Relaxed structures: NiSb on Cd2SeTe(001)

The contact is strained to fit the semiconductor's face, in one or more orientations, and the learned potential PET-MAD chose the terminations. DFT then relaxed each cell, with the semiconductor's middle held.

A periodic cell with two interfaces (Cd24Ni25Sb30Se12Te9), relaxed in r2SCAN:
100
Lattice="4.5002 4.5008 0 -9.0005 4.5008 0 -2.1001 2.5385 40.4243" pbc="T T T"
Te 0 2.25 0.846
Te -4.5 6.751 0.846
Te 0 6.751 0.846
Cd -4.5 4.501 2.538
Cd 0 4.501 2.538
Cd -4.5 9.001 2.538
Se -6.75 4.501 4.008
Se -2.25 4.501 4.008
Se 2.25 4.501 4.008
Cd -2.25 2.25 5.478
Cd -6.75 6.751 5.478
Cd -2.25 6.751 5.478
Te 0 2.273 7.172
Te -4.493 6.747 7.166
Te 0.001 6.763 7.177
Cd -4.44 9.007 8.833
Cd -4.44 4.509 8.875
Cd -0.047 4.516 8.876
Se -6.707 4.522 10.338
Se 2.277 4.519 10.277
Se -2.251 4.587 10.429
Cd -2.256 2.278 11.74
Cd -6.741 6.776 11.759
Cd -2.146 6.92 12.089
Sb -4.8 4.383 14.334
Sb -3.868 7.903 14.331
Sb -1.176 5.39 14.405
Sb -7.448 7.048 14.438
Sb -2.072 1.74 14.463
Ni -0.518 3.263 15.732
Ni -6.868 4.969 15.731
Ni -5.929 8.626 15.709
Ni -3.269 5.896 15.771
Ni 0.358 6.863 15.781
Sb -5.326 6.535 17.046
Sb -2.606 3.867 17.078
Sb 0.987 4.763 17.087
Sb -8.914 5.64 17.079
Sb -1.72 7.447 17.058
Ni -0.545 3.219 18.414
Ni -6.841 5.053 18.432
Ni -3.243 5.96 18.442
Ni 0.365 6.844 18.431
Ni -5.955 8.625 18.414
Sb -4.768 4.423 19.766
Sb -1.165 5.316 19.756
Sb 2.433 6.214 19.772
Sb -7.474 7.122 19.776
Sb -3.874 8.031 19.763
Ni -0.543 3.239 21.102
Ni -6.84 5.032 21.108
Ni -3.235 5.932 21.11
Ni 0.362 6.825 21.104
Ni -5.938 8.63 21.111
Sb -2.614 3.845 22.443
Sb -5.302 6.534 22.449
Sb -1.702 7.44 22.439
Sb 0.981 4.748 22.46
Sb -8.914 5.64 22.451
Ni -0.553 3.213 23.781
Ni -6.828 5.019 23.777
Ni -3.211 5.92 23.802
Ni 0.365 6.835 23.804
Ni -5.955 8.612 23.772
Sb -4.774 4.4 25.147
Sb -7.468 7.104 25.149
Sb -3.88 8.002 25.111
Sb -1.149 5.305 25.17
Sb 2.446 6.231 25.179
Ni -6.894 5.015 26.444
Ni -5.923 8.659 26.418
Ni -0.49 3.26 26.484
Ni -3.264 5.915 26.471
Ni 0.386 6.822 26.517
Sb -2.554 3.855 27.837
Sb -5.39 6.571 27.76
Sb -1.731 7.459 27.759
Sb 1.118 4.747 27.94
Sb -8.959 5.68 27.871
Cd -2.105 2.181 30.152
Cd -6.789 7.296 30.166
Cd -2.108 7.124 30.494
Se -8.916 7.035 31.781
Se 0.201 7.012 31.808
Se -4.427 7.058 31.76
Cd -4.344 4.804 33.247
Cd 0.141 4.765 33.265
Cd -4.343 9.287 33.258
Te -6.6 4.789 34.946
Te -2.1 4.789 34.946
Te -6.6 9.29 34.946
Cd -2.1 2.539 36.638
Cd -6.6 7.039 36.638
Cd -2.1 7.039 36.638
Se -8.851 7.039 38.108
Se -4.35 7.039 38.108
Se 0.15 7.039 38.108
Cd -4.35 4.789 39.578
Cd 0.15 4.789 39.578
Cd -4.35 9.29 39.578
